Relaxed point defects in Sn4ZrLuGaO13 (C2/m)

Each is one defect in a periodic cell, named by the atoms that it adds and removes. Nearby atoms may have rearranged, and its site needn't be the most stable one. Unless it was free, the lattice is the bulk crystal's, which may come from another functional.

Zr in place of one O atom (Ga6Lu6O77Sn24Zr7, charge +5, atomic moments summing to 0.6 μB), loosely relaxed in r2SCAN:
120
Lattice="0 -9.6457 0 -3.5717 -4.8229 -12.3553 12.915 -4.8229 0.0532" pbc="T T T"
Sn -3.535 -4.821 -12.275
O 0.46 -12.877 -11.892
O 0.461 -6.412 -11.892
O 0.324 -9.645 -11.825
O 7.412 -16.081 -11.516
O 7.411 -12.855 -11.516
O 7.419 -9.644 -11.462
O -3.104 -9.645 -11.292
O -3.005 -12.786 -11.144
O -3.008 -6.503 -11.144
Ga 0.816 -11.278 -11.044
Ga 0.816 -8.011 -11.042
Ga 0.734 -14.467 -10.946
Sn 6.287 -14.469 -10.925
Sn 6.279 -11.262 -10.887
Sn 6.278 -8.027 -10.886
O 2.527 -14.469 -10.395
O 2.536 -11.244 -10.363
O 2.538 -8.049 -10.366
O 5.084 -16.062 -10.341
O 5.085 -12.874 -10.341
O 5.07 -9.645 -10.349
Lu -1.872 -9.646 -9.713
O -0.439 -11.277 -9.608
O -0.444 -8.011 -9.611
O -0.563 -4.822 -9.565
Sn 3.352 -12.884 -9.276
Sn 3.349 -6.409 -9.274
Sn 3.344 -9.645 -9.25
Lu -2.136 -12.834 -9.147
Lu -2.137 -6.456 -9.149
O 7.225 -14.469 -9.03
O 7.181 -11.293 -9.023
O 7.18 -7.996 -9.022
O 9.591 -9.644 -8.551
O 1.59 -12.941 -8.261
O 1.485 -9.645 -8.253
O 1.583 -6.36 -8.262
O 9.924 -15.791 -8.187
O 9.917 -13.143 -8.19
O 4.019 -14.47 -8.141
O 3.934 -11.259 -8.12
O 3.939 -8.032 -8.121
Zr 7.626 -16.086 -7.79
Zr 7.63 -12.85 -7.793
Zr 7.716 -9.645 -7.798
Sn 0.523 -11.353 -7.675
Sn 0.509 -7.944 -7.669
Sn 0.328 -4.825 -7.58
O -0.856 -12.806 -7.293
O -0.864 -6.481 -7.291
O 5.909 -12.87 -6.727
O 5.891 -9.645 -6.718
O 5.908 -6.421 -6.725
Zr 10.368 -14.469 -6.587
O 8.305 -11.284 -6.623
O 8.307 -8.006 -6.624
O 8.289 -14.469 -6.45
Sn 4.671 -11.243 -6.158
Sn 4.669 -8.048 -6.157
Sn 4.655 -4.822 -6.163
O 1.16 -11.242 -5.785
O 1.164 -8.044 -5.784
O 3.473 -9.645 -5.655
O 1.144 -4.821 -5.746
O 3.509 -12.856 -5.626
O 3.509 -6.432 -5.626
O 10.157 -15.888 -5.074
O 10.155 -13.047 -5.074
O 10.254 -9.644 -5.055
Sn 9.001 -11.224 -4.734
Sn 9.001 -8.064 -4.734
Zr 1.678 -9.644 -4.513
Zr 1.664 -6.43 -4.512
Zr 1.664 -3.212 -4.513
Sn 8.624 -14.467 -4.303
O 5.346 -11.236 -4.186
O 5.345 -8.053 -4.186
O 5.461 -4.821 -4.215
O 7.712 -12.724 -4.14
O 7.789 -9.644 -4.144
O 7.711 -6.564 -4.142
O -0.302 -9.644 -3.956
O -0.226 -6.465 -3.79
O -0.224 -3.179 -3.788
O 2.27 -11.246 -3.303
O 2.27 -8.043 -3.303
O 2.299 -4.821 -3.324
Lu 11.497 -9.644 -3.182
Lu 11.492 -12.874 -3.072
Sn 5.971 -12.821 -3.052
Sn 6.04 -9.644 -3.067
Sn 5.971 -6.468 -3.052
Lu 11.495 -6.415 -3.072
O 9.849 -11.304 -2.788
O 9.849 -7.984 -2.787
O 9.817 -14.468 -2.64
O 6.978 -4.822 -2.12
O 6.837 -11.249 -1.95
O 6.837 -8.04 -1.951
O 4.322 -9.644 -1.936
O 4.333 -6.409 -1.864
O 4.332 -3.233 -1.865
Ga 8.605 -11.251 -1.361
Sn 3.09 -11.239 -1.419
Sn 3.09 -8.05 -1.42
Ga 8.605 -8.039 -1.361
Sn 3.049 -4.821 -1.428
O 12.292 -9.645 -1.187
Ga 8.603 -4.822 -1.186
O 12.335 -12.925 -1.122
O 12.334 -6.363 -1.121
O 1.914 -6.439 -0.852
O 1.914 -3.204 -0.851
O 1.938 -9.644 -0.789
O 8.923 -9.645 -0.462
O 8.866 -12.832 -0.381
O 8.865 -6.458 -0.381
Sn 12.874 -11.274 -0.046
Sn 12.874 -8.016 -0.047

Zr in place of one Ga atom (Ga5Lu6O78Sn24Zr7, charge +1), loosely relaxed in r2SCAN:
120
Lattice="0 -9.6457 0 -3.5717 -4.8229 -12.3553 12.915 -4.8229 0.0532" pbc="T T T"
Sn -3.553 -4.822 -12.331
O 0.463 -12.685 -11.991
O 0.462 -6.608 -11.991
O 0.466 -9.646 -11.942
O 7.418 -16.079 -11.425
O 7.418 -12.858 -11.425
O 7.429 -9.646 -11.414
O -2.933 -12.849 -11.209
O -2.927 -9.646 -11.232
O -2.933 -6.443 -11.21
Zr 0.716 -14.47 -11.147
Ga 0.749 -11.175 -10.952
Ga 0.748 -8.117 -10.952
Sn 6.25 -14.468 -10.85
Sn 6.249 -11.25 -10.847
Sn 6.25 -8.04 -10.847
O 5.001 -16.078 -10.362
O 2.552 -14.47 -10.377
O 5.001 -12.859 -10.362
O 2.508 -11.251 -10.354
O 5.003 -9.646 -10.362
O 2.507 -8.042 -10.354
O -0.583 -4.823 -9.655
O -0.544 -11.256 -9.625
O -0.545 -8.036 -9.625
Lu -2.199 -12.847 -9.181
Sn 3.324 -12.844 -9.196
Lu -2.169 -9.648 -9.213
Sn 3.304 -9.647 -9.219
Lu -2.2 -6.445 -9.18
Sn 3.323 -6.449 -9.196
O 7.011 -14.468 -8.958
O 7.016 -11.255 -8.958
O 7.016 -8.036 -8.957
O 9.512 -16.062 -8.579
O 9.512 -12.876 -8.581
O 9.507 -9.646 -8.59
O 1.491 -12.881 -8.306
O 1.506 -9.647 -8.264
O 1.491 -6.412 -8.306
O 3.929 -14.47 -8.091
O 3.939 -11.245 -8.085
O 3.939 -8.048 -8.084
Zr 7.667 -16.075 -7.758
Zr 7.667 -12.862 -7.758
Zr 7.663 -9.645 -7.76
Sn 0.306 -11.256 -7.638
Sn 0.306 -8.037 -7.639
Sn 0.316 -4.823 -7.589
O -0.919 -12.872 -7.346
O -0.92 -9.646 -7.341
O -0.918 -6.42 -7.347
O 5.848 -12.857 -6.661
O 5.848 -6.435 -6.66
O 5.856 -9.646 -6.648
O 8.207 -14.469 -6.54
O 8.22 -11.253 -6.547
O 8.22 -8.038 -6.547
Sn 4.67 -11.25 -6.113
Sn 4.67 -8.041 -6.113
Sn 4.671 -4.823 -6.118
O 1.118 -11.279 -5.793
O 1.119 -8.011 -5.793
O 1.127 -4.823 -5.758
O 3.477 -12.859 -5.604
O 3.469 -9.646 -5.619
O 3.478 -6.432 -5.605
O 10.265 -12.86 -4.972
O 10.265 -9.645 -4.977
O 10.265 -6.431 -4.972
Sn 9.032 -14.468 -4.692
Sn 9.032 -11.252 -4.692
Sn 9.032 -8.038 -4.692
Zr 1.6 -9.646 -4.602
Zr 1.641 -6.428 -4.524
Zr 1.641 -3.218 -4.524
O 5.422 -4.823 -4.177
O 7.83 -12.856 -4.078
O 5.386 -11.241 -4.143
O 7.83 -9.645 -4.07
O 5.386 -8.05 -4.142
O 7.83 -6.435 -4.078
O -0.218 -9.645 -3.747
O -0.198 -6.436 -3.717
O -0.197 -3.209 -3.717
O 2.287 -11.212 -3.364
O 2.288 -8.079 -3.364
O 2.303 -4.823 -3.354
Sn 6.08 -12.862 -3.061
Lu 11.476 -12.861 -3.08
Lu 11.483 -9.645 -3.094
Sn 6.08 -6.428 -3.061
Lu 11.476 -6.429 -3.081
Sn 6.083 -9.646 -3.037
O 9.872 -14.468 -2.68
O 9.879 -11.252 -2.679
O 9.879 -8.039 -2.679
O 4.333 -6.417 -1.988
O 4.333 -3.229 -1.988
O 6.866 -11.258 -1.913
O 6.866 -8.033 -1.913
O 6.863 -4.822 -1.923
O 4.394 -9.646 -1.808
Sn 3.086 -11.285 -1.523
Sn 3.087 -8.006 -1.523
Sn 3.098 -4.823 -1.474
Ga 8.632 -11.256 -1.302
Ga 8.632 -8.037 -1.302
Ga 8.623 -4.823 -1.303
O 12.334 -12.879 -1.091
O 12.276 -9.646 -1.085
O 12.335 -6.412 -1.09
O 1.91 -6.422 -0.931
O 1.91 -3.223 -0.931
O 2.057 -9.645 -0.729
O 8.903 -12.863 -0.382
O 8.887 -9.646 -0.377
O 8.903 -6.429 -0.383
Sn 0.002 -6.428 -0.008
Sn 0.002 -3.218 -0.008

Sn in place of one O atom (Ga6Lu6O77Sn25Zr6, charge +2), loosely relaxed in r2SCAN:
120
Lattice="0 -9.6457 0 -3.5717 -4.8229 -12.3553 12.915 -4.8229 0.0532" pbc="T T T"
Sn -3.555 -11.255 -12.342
Sn 9.338 -9.647 -12.281
Sn -3.555 -8.04 -12.343
O 0.446 -12.879 -11.909
O 0.46 -9.646 -11.921
O 0.447 -6.415 -11.91
O 7.41 -16.079 -11.422
O 7.409 -12.86 -11.423
O 7.424 -9.647 -11.379
O -2.937 -12.86 -11.206
O -2.94 -9.647 -11.21
O -2.937 -6.435 -11.207
Ga 0.692 -11.254 -10.993
Ga 0.693 -8.038 -10.993
Ga 0.621 -14.471 -10.903
Sn 6.233 -14.47 -10.877
Sn 6.221 -11.257 -10.871
Sn 6.222 -8.037 -10.872
O 4.955 -16.067 -10.433
O 4.955 -12.872 -10.432
O 2.46 -11.276 -10.387
O 4.964 -9.646 -10.433
O 2.46 -8.019 -10.386
O 2.4 -14.471 -10.286
O -0.552 -11.263 -9.615
O -0.552 -8.031 -9.616
O -0.595 -4.824 -9.559
Sn 3.24 -9.647 -9.309
Sn 3.264 -12.865 -9.235
Lu -2.156 -12.848 -9.193
Lu -2.154 -9.646 -9.196
Lu -2.157 -6.446 -9.194
Sn 3.264 -6.429 -9.236
O 7.008 -14.469 -8.984
O 6.972 -11.248 -8.962
O 6.972 -8.042 -8.962
O 9.513 -16.075 -8.575
O 9.512 -12.865 -8.576
O 9.519 -9.647 -8.59
O 1.507 -12.859 -8.204
O 3.966 -11.229 -8.18
O 1.511 -9.648 -8.245
O 3.967 -8.065 -8.18
O 1.507 -6.437 -8.205
O 3.955 -14.47 -8.138
Zr 7.697 -9.646 -7.865
Zr 7.661 -16.063 -7.803
Zr 7.66 -12.875 -7.803
Sn 0.308 -11.254 -7.604
Sn 0.308 -8.042 -7.604
Sn 0.302 -4.825 -7.574
O -0.938 -12.86 -7.305
O -0.921 -9.647 -7.331
O -0.938 -6.436 -7.305
O 5.841 -12.854 -6.725
O 5.841 -6.439 -6.725
O 8.199 -14.468 -6.557
O 8.222 -11.233 -6.565
O 8.222 -8.059 -6.565
O 5.955 -9.647 -6.441
Sn 4.686 -14.469 -6.171
Sn 4.587 -11.298 -6.224
Sn 4.586 -7.995 -6.224
O 1.135 -11.258 -5.758
O 1.136 -8.037 -5.759
O 3.463 -12.892 -5.655
O 3.476 -9.646 -5.722
O 3.462 -6.4 -5.657
O 1.102 -4.823 -5.73
O 10.382 -15.998 -5.044
O 10.381 -12.937 -5.044
O 10.233 -9.645 -4.998
Sn 9.204 -11.358 -4.822
Sn 9.205 -7.932 -4.822
Sn 9.057 -14.467 -4.722
Zr 1.68 -9.647 -4.557
Zr 1.664 -6.431 -4.531
Zr 1.666 -3.218 -4.53
O 5.434 -11.272 -4.299
Sn 6.666 -9.644 -4.305
O 5.433 -8.018 -4.3
O 5.453 -4.822 -4.218
O 7.889 -12.832 -4.129
O 7.889 -6.458 -4.132
O -0.133 -9.645 -3.697
O -0.182 -6.437 -3.731
O -0.18 -3.21 -3.727
O 2.348 -11.252 -3.368
O 2.347 -8.041 -3.368
O 2.344 -4.826 -3.342
Lu 11.549 -12.881 -3.082
Sn 6.095 -12.833 -3.104
Lu 11.549 -9.646 -3.076
Sn 6.094 -6.456 -3.107
Lu 11.552 -6.41 -3.084
O 9.928 -11.247 -2.802
O 9.93 -8.042 -2.803
O 9.902 -14.47 -2.736
O 6.988 -11.251 -2.017
O 6.993 -8.045 -2.026
O 6.903 -4.824 -2.006
O 4.344 -9.646 -1.903
O 4.394 -6.459 -1.945
O 4.393 -3.189 -1.946
Sn 3.078 -11.25 -1.475
Sn 3.077 -8.045 -1.475
Sn 3.152 -4.824 -1.47
Ga 8.751 -11.296 -1.389
Ga 8.755 -7.998 -1.389
Ga 8.646 -4.824 -1.36
O 12.287 -12.856 -1.07
O 12.293 -9.647 -1.077
O 12.285 -6.437 -1.07
O 1.895 -9.647 -0.893
O 1.95 -6.423 -0.891
O 1.948 -3.225 -0.892
Sn 6.144 -9.642 -0.776
O 8.973 -9.647 -0.488
O 8.964 -12.874 -0.443
O 8.96 -6.419 -0.442

Sn in place of one O atom (Ga6Lu6O77Sn25Zr6, charge +4), relaxed in r2SCAN:
120
Lattice="0 -9.6457 0 -3.5717 -4.8229 -12.3553 12.915 -4.8229 0.0532" pbc="T T T"
Sn -3.517 -4.823 -12.247
O 0.43 -12.861 -11.867
O 0.404 -9.646 -11.889
O 0.43 -6.431 -11.867
O 7.437 -16.083 -11.473
O 7.437 -12.854 -11.473
O 7.445 -9.646 -11.416
O -2.989 -9.646 -11.27
O -2.943 -12.809 -11.165
O -2.942 -6.482 -11.165
Ga 0.741 -11.251 -11.007
Ga 0.742 -8.042 -11.007
Ga 0.742 -14.469 -10.947
Sn 6.287 -14.468 -10.896
Sn 6.278 -11.255 -10.868
Sn 6.278 -8.036 -10.868
O 5.044 -16.076 -10.41
O 2.531 -14.469 -10.409
O 5.044 -12.861 -10.41
O 5.021 -9.646 -10.393
O 2.467 -11.246 -10.313
O 2.467 -8.046 -10.312
O -0.524 -4.822 -9.557
O -0.47 -11.2 -9.536
O -0.469 -8.092 -9.535
Lu -2.14 -9.646 -9.411
Sn 3.362 -12.885 -9.281
Sn 3.362 -6.407 -9.281
Lu -2.153 -12.848 -9.155
Sn 3.327 -9.646 -9.249
Lu -2.153 -6.443 -9.156
O 7.106 -14.469 -9.008
O 7.075 -11.272 -8.981
O 7.075 -8.02 -8.981
O 9.647 -15.994 -8.452
O 9.647 -12.942 -8.453
O 9.559 -9.646 -8.549
O 4.036 -14.469 -8.157
O 1.621 -12.984 -8.228
O 1.482 -9.646 -8.177
O 1.622 -6.308 -8.228
O 3.902 -11.255 -8.109
O 3.903 -8.037 -8.109
Zr 7.706 -16.063 -7.779
Zr 7.706 -12.875 -7.78
Zr 7.677 -9.646 -7.797
Sn 0.56 -11.392 -7.714
Sn 0.561 -7.9 -7.714
Sn 0.302 -4.823 -7.572
O -0.853 -12.796 -7.299
O -0.852 -6.495 -7.3
O 5.872 -12.862 -6.684
O 5.853 -9.646 -6.688
O 5.872 -6.43 -6.684
O 8.251 -11.259 -6.565
O 8.251 -8.033 -6.565
O 8.182 -14.469 -6.489
Sn 4.664 -14.469 -6.159
Sn 4.688 -11.268 -6.153
Sn 4.687 -8.024 -6.153
Sn -1.437 -9.646 -5.966
O 1.081 -11.217 -5.781
O 1.08 -8.075 -5.781
O 1.065 -4.823 -5.709
O 3.459 -12.857 -5.613
O 3.467 -9.646 -5.629
O 3.458 -6.435 -5.614
O 10.237 -15.897 -5.011
O 10.237 -13.041 -5.011
O 10.268 -9.646 -5.022
Sn 9.002 -11.222 -4.718
Sn 9.002 -8.069 -4.718
Sn 8.719 -14.468 -4.541
Zr 1.757 -9.646 -4.533
Zr 1.629 -6.431 -4.505
Zr 1.629 -3.213 -4.506
O 5.358 -11.243 -4.17
O 5.357 -8.048 -4.17
O 5.444 -4.823 -4.197
O 7.781 -12.765 -4.069
O -0.46 -9.646 -4.101
O 7.808 -9.645 -4.085
O 7.781 -6.527 -4.07
O -0.251 -6.515 -3.746
O -0.251 -3.131 -3.746
O 2.233 -11.226 -3.304
O 2.232 -8.066 -3.304
O 2.247 -4.823 -3.322
Lu 11.526 -9.646 -3.162
Sn 6.043 -9.646 -3.054
Sn 6.001 -12.84 -3.043
Sn 6.001 -6.451 -3.043
Lu 11.408 -12.853 -2.942
Lu 11.408 -6.439 -2.942
O 9.856 -11.273 -2.755
O 9.856 -8.017 -2.755
O 9.775 -14.468 -2.68
O 6.853 -4.822 -1.98
O 6.834 -11.251 -1.927
O 4.319 -9.646 -1.926
O 6.834 -8.04 -1.928
O 4.307 -6.428 -1.915
O 4.307 -3.218 -1.915
Sn 3.09 -11.245 -1.414
Sn 3.09 -8.047 -1.415
Sn 3.065 -4.823 -1.439
Ga 8.596 -11.249 -1.332
Ga 8.596 -8.042 -1.332
Ga 8.56 -4.822 -1.242
O 12.353 -12.927 -1.077
O 12.3 -9.646 -1.145
O 12.353 -6.365 -1.077
O 1.915 -6.437 -0.871
O 1.915 -3.21 -0.872
O 1.937 -9.646 -0.817
O 8.921 -12.847 -0.409
O 8.935 -9.645 -0.443
O 8.92 -6.443 -0.409
Sn -0.008 -6.441 -0.045
Sn -0.007 -3.205 -0.045

Sn in place of one O atom (Ga6Lu6O77Sn25Zr6, charge +6), loosely relaxed in r2SCAN:
120
Lattice="0 -9.6457 0 -3.5717 -4.8229 -12.3553 12.915 -4.8229 0.0532" pbc="T T T"
Sn 9.364 -9.648 -12.182
O 0.419 -12.879 -11.871
O 0.419 -6.414 -11.871
O 0.324 -9.647 -11.819
O 7.403 -16.082 -11.455
O 7.403 -12.858 -11.456
O 7.344 -9.648 -11.542
O -3.09 -9.648 -11.229
O -3.051 -12.793 -11.081
O -3.052 -6.504 -11.081
Sn 6.239 -14.47 -10.958
Ga 0.767 -11.28 -11.017
Ga 0.766 -8.013 -11.016
Ga 0.688 -14.469 -10.928
Sn 6.225 -11.262 -10.919
Sn 6.225 -8.033 -10.92
O 4.989 -9.648 -10.46
O 2.493 -14.47 -10.404
O 2.507 -11.257 -10.375
O 2.507 -8.037 -10.375
O 5.084 -16.057 -10.301
O 5.083 -12.883 -10.301
O -0.489 -11.282 -9.583
Lu -1.895 -9.649 -9.576
O -0.49 -8.013 -9.582
O -0.612 -4.824 -9.54
Sn 3.303 -12.884 -9.281
Sn 3.314 -9.647 -9.27
Sn 3.303 -6.41 -9.281
Lu -2.144 -12.834 -9.09
O 7.11 -11.175 -9.054
O 7.11 -8.121 -9.055
Lu -2.144 -6.46 -9.09
O 7.179 -14.471 -9.011
O 9.583 -9.647 -8.482
O 1.554 -12.931 -8.252
O 1.538 -9.647 -8.25
O 1.553 -6.365 -8.253
O 3.99 -14.47 -8.153
O 3.971 -11.265 -8.158
O 3.972 -8.03 -8.158
O 9.68 -15.782 -8.083
O 9.681 -13.158 -8.083
Zr 7.505 -16.193 -7.979
Zr 7.504 -12.75 -7.978
Zr 7.733 -9.647 -7.691
Sn 0.497 -11.319 -7.636
Sn 0.497 -7.976 -7.635
Sn 0.306 -4.824 -7.554
O -0.873 -12.798 -7.266
O -0.799 -9.647 -7.327
O -0.873 -6.496 -7.266
O 5.933 -12.913 -6.733
O 5.876 -9.648 -6.701
O 5.934 -6.381 -6.733
Sn 10.329 -14.47 -6.551
O 8.236 -11.345 -6.634
O 8.237 -7.95 -6.633
Sn 4.631 -11.241 -6.186
Sn 4.632 -8.053 -6.186
Sn 4.621 -4.825 -6.185
O 1.167 -11.258 -5.755
O 1.167 -8.037 -5.754
O 3.445 -9.647 -5.674
O 1.139 -4.825 -5.727
O 3.499 -12.857 -5.647
O 3.499 -6.437 -5.648
O 10.176 -9.647 -5.053
O 10.023 -15.795 -5.037
O 10.021 -13.146 -5.037
Sn 8.927 -11.243 -4.742
Sn 8.927 -8.051 -4.742
Zr 1.666 -9.648 -4.509
Zr 1.655 -6.434 -4.501
Zr 1.654 -3.215 -4.501
O 7.623 -12.785 -4.261
O 7.624 -6.509 -4.259
O 5.298 -11.233 -4.218
O 7.725 -9.647 -4.18
O 5.298 -8.061 -4.218
O 5.357 -4.824 -4.192
Sn 8.634 -14.47 -3.976
O -0.304 -9.649 -3.898
O -0.245 -6.447 -3.772
O -0.245 -3.204 -3.771
O 2.259 -11.252 -3.283
O 2.258 -8.044 -3.283
O 2.3 -4.825 -3.308
Lu 11.461 -9.648 -3.171
Sn 5.908 -12.815 -3.099
Sn 5.972 -9.646 -3.096
Sn 5.908 -6.478 -3.1
Lu 11.53 -12.871 -3.023
Lu 11.531 -6.426 -3.023
O 9.792 -11.361 -2.823
O 9.793 -7.934 -2.824
O 9.9 -14.471 -2.442
O 7.098 -4.824 -2.229
O 6.808 -11.259 -2.015
O 6.807 -8.035 -2.015
O 4.297 -9.647 -1.924
O 4.33 -6.413 -1.845
O 4.33 -3.235 -1.845
Sn 3.066 -11.242 -1.397
Ga 8.55 -11.247 -1.396
Sn 3.066 -8.052 -1.397
Ga 8.55 -8.047 -1.396
Sn 3.041 -4.824 -1.408
O 12.339 -12.909 -1.078
O 12.246 -9.648 -1.147
O 12.339 -6.386 -1.078
Ga 8.581 -4.824 -1.051
O 1.911 -9.647 -0.765
O 1.899 -6.437 -0.829
O 1.899 -3.212 -0.829
O 8.903 -9.647 -0.503
O 8.78 -12.786 -0.365
O 8.78 -6.508 -0.365
Sn 12.877 -11.264 0.004
Sn 12.877 -8.032 0.003

Sn in place of one O atom (Ga6Lu6O77Sn25Zr6, charge +3, atomic moments summing to 0.9 μB), loosely relaxed in r2SCAN:
120
Lattice="0 -9.6457 0 -3.5717 -4.8229 -12.3553 12.915 -4.8229 0.0532" pbc="T T T"
Sn -3.554 -11.253 -12.343
Sn 9.35 -9.647 -12.275
Sn -3.554 -8.04 -12.342
O 0.511 -12.889 -11.935
O 0.466 -9.645 -11.929
O 0.511 -6.402 -11.936
O 7.393 -16.069 -11.455
O 7.393 -12.87 -11.455
O 7.436 -9.647 -11.379
O -2.94 -12.856 -11.198
O -2.953 -9.647 -11.207
O -2.938 -6.437 -11.198
Ga 0.705 -11.252 -11.002
Ga 0.705 -8.038 -11.002
Ga 0.593 -14.469 -10.9
Sn 6.236 -14.47 -10.856
Sn 6.238 -11.253 -10.868
Sn 6.238 -8.04 -10.869
O 2.449 -14.469 -10.473
O 4.969 -16.072 -10.432
O 4.969 -12.867 -10.432
O 2.478 -11.268 -10.413
O 4.983 -9.646 -10.424
O 2.478 -8.025 -10.414
O -0.548 -11.271 -9.634
O -0.548 -8.023 -9.634
O -0.61 -4.824 -9.567
Sn 3.271 -12.855 -9.271
Sn 3.251 -9.646 -9.323
Sn 3.271 -6.438 -9.272
Lu -2.162 -12.841 -9.185
Lu -2.147 -9.647 -9.201
Lu -2.162 -6.453 -9.184
O 7.02 -14.469 -8.973
O 6.992 -11.255 -8.962
O 6.992 -8.036 -8.962
O 9.517 -16.066 -8.552
O 9.517 -12.873 -8.552
O 9.527 -9.647 -8.566
O 1.5 -12.882 -8.279
O 1.518 -9.647 -8.271
O 1.5 -6.413 -8.28
O 3.929 -14.469 -8.181
O 3.958 -11.232 -8.187
O 3.958 -8.061 -8.187
Zr 7.701 -9.646 -7.866
Zr 7.667 -16.063 -7.783
Zr 7.667 -12.874 -7.783
Sn 0.323 -11.256 -7.626
Sn 0.323 -8.039 -7.626
Sn 0.305 -4.825 -7.575
O -0.921 -12.856 -7.308
O -0.903 -9.647 -7.344
O -0.921 -6.439 -7.308
O 5.826 -12.854 -6.737
O 5.826 -6.439 -6.736
O 8.171 -14.469 -6.517
O 8.207 -11.23 -6.54
O 5.947 -9.646 -6.454
O 8.207 -8.062 -6.54
Sn 4.676 -14.469 -6.188
Sn 4.575 -11.297 -6.233
Sn 4.575 -7.995 -6.232
O 1.156 -11.266 -5.78
O 1.156 -8.028 -5.78
O 3.457 -12.896 -5.666
O 3.474 -9.647 -5.723
O 3.457 -6.397 -5.667
O 1.114 -4.824 -5.736
O 10.367 -15.991 -5.026
O 10.367 -12.947 -5.026
O 10.225 -9.646 -4.987
Sn 9.207 -11.363 -4.811
Sn 9.207 -7.93 -4.81
Sn 9.039 -14.469 -4.691
Zr 1.668 -9.647 -4.574
Zr 1.666 -6.432 -4.529
Zr 1.665 -3.217 -4.529
Sn 6.641 -9.646 -4.368
O 5.432 -11.28 -4.295
O 5.432 -8.012 -4.295
O 5.451 -4.824 -4.228
O 7.886 -12.81 -4.064
O 7.886 -6.482 -4.063
O -0.141 -9.648 -3.709
O -0.184 -6.449 -3.741
O -0.185 -3.2 -3.741
O 2.357 -11.24 -3.367
O 2.357 -8.054 -3.367
O 2.335 -4.824 -3.336
Lu 11.549 -12.885 -3.072
Sn 6.068 -12.842 -3.101
Lu 11.569 -9.647 -3.085
Sn 6.068 -6.45 -3.1
Lu 11.547 -6.41 -3.071
O 9.922 -11.233 -2.78
O 9.922 -8.06 -2.779
O 9.892 -14.469 -2.72
O 6.882 -4.823 -1.995
O 6.948 -11.237 -1.9
O 4.395 -9.646 -1.862
O 6.948 -8.057 -1.899
O 4.381 -6.46 -1.945
O 4.381 -3.187 -1.946
Sn 3.075 -11.255 -1.474
Sn 3.075 -8.038 -1.474
Sn 3.14 -4.824 -1.464
Ga 8.76 -11.305 -1.366
Ga 8.759 -7.988 -1.365
Ga 8.627 -4.824 -1.35
O 12.304 -12.861 -1.07
O 12.303 -9.646 -1.085
O 12.304 -6.432 -1.069
O 1.928 -9.646 -0.874
O 1.955 -6.426 -0.875
O 1.955 -3.221 -0.876
Sn 6.148 -9.647 -0.796
O 8.957 -12.881 -0.432
O 8.831 -9.647 -0.446
O 8.957 -6.411 -0.431
